Relaxed crystal structures

LiCa3RuO6 (R-3c), relaxed in r2SCAN:
{"group": "R-3c", "cell": {"a": 9.212, "c": 10.707}, "sites": [["Li", "6a", 0, 0, 0.25], ["Ca", "18e", 0.3567, 0, 0.25], ["Ru", "6b", 0, 0, 0], ["O", "36f", 0.028, 0.1842, 0.3939]]}

Ca3ZnMnO6 (R-3c), relaxed in r2SCAN:
{"group": "R-3c", "cell": {"a": 9.108, "c": 10.578}, "sites": [["Zn", "6a", 0, 0, 0.25], ["Ca", "18e", 0.3627, 0, 0.25], ["Mn", "6b", 0, 0, 0], ["O", "36f", 0.0247, 0.1785, 0.3925]]}

Ca3Co2O6 (R-3c), relaxed in r2SCAN:
{"group": "R-3c", "cell": {"a": 9.055, "c": 10.328}, "sites": [["Co", "6a", 0, 0, 0.25], ["Ca", "18e", 0.3685, 0, 0.25], ["Co", "6b", 0, 0, 0], ["O", "36f", 0.0246, 0.1765, 0.3875]]}

LiCa3FeO6 (R-3c), relaxed in r2SCAN:
{"group": "R-3c", "cell": {"a": 9.016, "c": 10.515}, "sites": [["Li", "6a", 0, 0, 0.25], ["Ca", "18e", 0.3611, 0, 0.25], ["Fe", "6b", 0, 0, 0], ["O", "36f", 0.025, 0.1778, 0.3966]]}

LiCa3CoO6 (R-3c), relaxed in r2SCAN:
{"group": "R-3c", "cell": {"a": 8.986, "c": 10.52}, "sites": [["Li", "6a", 0, 0, 0.25], ["Ca", "18e", 0.3625, 0, 0.25], ["Co", "6b", 0, 0, 0], ["O", "36f", 0.0246, 0.1781, 0.3964]]}

LiCa3NiO6 (R-3c), relaxed in r2SCAN:
{"group": "R-3c", "cell": {"a": 8.945, "c": 10.608}, "sites": [["Li", "6a", 0, 0, 0.25], ["Ca", "18e", 0.3631, 0, 0.25], ["Ni", "6b", 0, 0, 0], ["O", "36f", 0.0214, 0.1775, 0.3957]]}

Ca4PdO6 (R-3c), relaxed in r2SCAN:
{"group": "R-3c", "cell": {"a": 9.281, "c": 11.18}, "sites": [["Ca", "6a", 0, 0, 0.25], ["Ca", "18e", 0.3661, 0, 0.25], ["Pd", "6b", 0, 0, 0], ["O", "36f", 0.0333, 0.1918, 0.3957]]}

LiCa3CuO6 (R-3c), relaxed in r2SCAN:
{"group": "R-3c", "cell": {"a": 8.994, "c": 10.589}, "sites": [["Li", "6a", 0, 0, 0.25], ["Ca", "18e", 0.3664, 0, 0.25], ["Cu", "6b", 0, 0, 0], ["O", "36f", 0.0267, 0.1801, 0.3956]]}

LiCa3PtO6 (R-3c), relaxed in r2SCAN:
{"group": "R-3c", "cell": {"a": 9.206, "c": 10.771}, "sites": [["Li", "6a", 0, 0, 0.25], ["Ca", "18e", 0.3581, 0, 0.25], ["Pt", "6b", 0, 0, 0], ["O", "36f", 0.0286, 0.1866, 0.3928]]}

NaCa3CoO6 (R-3c), relaxed in r2SCAN:
{"group": "R-3c", "cell": {"a": 8.977, "c": 11.046}, "sites": [["Na", "6a", 0, 0, 0.25], ["Ca", "18e", 0.3635, 0, 0.25], ["Co", "6b", 0, 0, 0], ["O", "36f", 0.0275, 0.1833, 0.4034]]}

NaCa3IrO6 (R-3c), relaxed in r2SCAN:
{"group": "R-3c", "cell": {"a": 9.233, "c": 11.125}, "sites": [["Na", "6a", 0, 0, 0.25], ["Ca", "18e", 0.3552, 0, 0.25], ["Ir", "6b", 0, 0, 0], ["O", "36f", 0.0317, 0.1903, 0.3996]]}

NaCa3CoO6 (C2/c), relaxed in r2SCAN:
{"group": "C2/c", "cell": {"a": 9.255, "b": 8.954, "c": 6.422, "beta": 91.13}, "sites": [["Ca", "4e", 0, 0.7403, 0.25], ["Na", "4e", 0, 0.3737, 0.25], ["Ca", "8f", 0.1786, 0.9311, 0.8799], ["Co", "4c", 0.25, 0.25, 0], ["O", "8f", 0.2349, 0.8126, 0.2158], ["O", "8f", 0.0738, 0.8586, 0.5507], ["O", "8f", 0.1489, 0.5843, 0.4354]]}

NaCa3CoO6 (C2), relaxed in r2SCAN:
{"group": "C2", "cell": {"a": 7.382, "b": 9.731, "c": 5.431, "beta": 130.77}, "sites": [["Co", "2a", 0, 0, 0], ["Na", "2a", 0, 0.3545, 0], ["Ca", "2b", 0, 0.5132, 0.5], ["Ca", "2b", 0, 0.1662, 0.5], ["Ca", "2b", 0, 0.8262, 0.5], ["O", "4c", 0.799, -0.005, 0.1038], ["O", "4c", 0.1889, 0.1495, 0.2938], ["O", "4c", 0.2024, 0.8703, 0.322]]}
